Relaxed point defects in ScLu5Al6O18 (Pmc21)

Each is one defect in a periodic cell, named by the atoms that it adds and removes. Nearby atoms may have rearranged, and its site needn't be the most stable one. Unless it was free, the lattice is the bulk crystal's, which may come from another functional.

One interstitial H atom (Al24HLu20O72Sc4, net moment 1 μB), relaxed in r2SCAN with the lattice free:
121
Lattice="-0.0021 -5.0823 -5.3325 -0.0005 -5.0821 5.3324 -21.8222 15.241 -0.0032" pbc="T T T"
O -1.431 -2.835 -3.683
O -8.716 2.276 -3.746
O -16.025 7.358 -3.747
Lu -3.622 -3.878 -3.019
Lu -10.914 1.182 -3.014
Lu -18.228 6.242 -3.013
O -0.008 -5.714 -2.892
O -7.257 -0.782 -2.827
O -14.566 4.302 -2.826
Al -1.738 -6.303 -2.657
Al -5.437 -1.279 -2.669
Al -12.741 3.807 -2.674
Al -20.098 8.891 -2.682
Al -16.403 8.881 -2.68
O -3.603 -1.742 -2.51
O -10.91 3.314 -2.519
O -18.25 8.372 -2.54
Lu -7.262 1.351 -2.336
Lu -14.568 6.435 -2.334
Sc -21.797 11.54 -2.326
O -5.055 -4.838 -1.604
O -2.21 -4.808 -1.62
O -12.371 0.254 -1.604
O -9.452 0.255 -1.605
O -5.066 0.252 -1.599
O -16.764 5.34 -1.601
O -12.369 5.337 -1.603
O -19.718 5.365 -1.599
O -19.649 10.435 -1.618
O -8.716 -2.287 -1.078
O -5.795 -2.296 -1.079
O -1.385 -2.266 -1.063
O -16.028 2.79 -1.077
O -13.107 2.796 -1.077
O -8.713 2.795 -1.078
O -5.789 2.794 -1.083
O -16.027 7.877 -1.084
O -13.106 7.879 -1.076
O -20.432 12.975 -1.071
O -1.407 -7.297 -1.022
O -20.41 7.935 -1.016
Lu -3.603 -6.275 -0.369
Lu -18.232 8.989 -0.373
O -0.014 -4.411 -0.268
Lu -10.914 -1.192 -0.347
Lu -3.59 -1.187 -0.34
Lu -18.221 3.885 -0.34
Lu -10.913 3.89 -0.347
O -7.257 -4.311 -0.164
O -14.567 0.773 -0.162
O -7.256 0.774 -0.162
O -14.566 5.857 -0.162
Al -1.784 -3.843 -0.076
O -21.817 5.953 -0.059
Al -1.798 -8.85 0.037
Al -5.426 -3.816 -0.005
Al -12.741 1.266 -0.007
Al -9.085 1.266 -0.008
Al -5.435 1.265 -0.009
Al -12.739 6.349 -0.007
Al -20.009 6.396 0.046
Al -16.393 6.352 -0.006
Al -20.073 11.427 -0.014
Al -16.395 11.43 -0.002
O -10.911 1.759 0.147
O -3.61 1.765 0.145
O -10.91 6.841 0.146
O -3.58 -3.301 0.176
O -18.209 6.856 0.156
O -18.238 11.934 0.165
Sc -21.788 14.085 0.205
Lu -7.257 -1.36 0.331
Lu -14.569 3.725 0.331
Lu -7.253 3.725 0.33
Sc -21.816 8.812 0.324
Lu -14.571 8.807 0.331
O -2.166 -0.273 1.047
O -19.662 4.801 1.037
O -5.068 -5.348 1.06
O -2.185 -5.335 1.055
O -12.37 -0.264 1.063
O -9.45 -0.265 1.061
O -5.063 -0.267 1.062
O -16.758 4.819 1.064
O -12.37 4.819 1.063
O -9.45 4.817 1.061
O -19.65 9.9 1.058
O -16.757 9.9 1.06
H -0.247 -2.879 1.51
O -5.798 -2.81 1.587
O -1.269 -2.825 1.578
O -13.106 2.276 1.589
O -8.713 2.277 1.588
O -5.794 2.275 1.592
O -16.019 7.361 1.591
O -13.105 7.359 1.59
O -20.556 12.41 1.601
O -20.383 7.324 1.651
Lu -3.612 -3.95 2.328
Lu -10.913 1.182 2.319
Lu -18.213 6.27 2.33
O -21.819 9.367 2.358
O -7.252 -0.789 2.503
O -14.567 4.297 2.503
Al -1.766 -6.364 2.646
Al -5.414 -1.287 2.648
Al -20.042 8.878 2.642
Al -9.084 -1.276 2.657
Al -12.74 3.807 2.659
Al -9.083 3.806 2.658
Al -16.391 8.891 2.659
O -3.559 -1.811 2.787
O -10.91 3.314 2.813
O -18.216 8.412 2.825
Lu -7.259 1.34 2.998
Lu -14.565 6.427 2.998
Sc -21.776 11.291 3.251
O -2.091 -4.791 3.729
O -9.449 0.255 3.726
O -16.763 5.33 3.731
Al -9.084 1.265 5.324
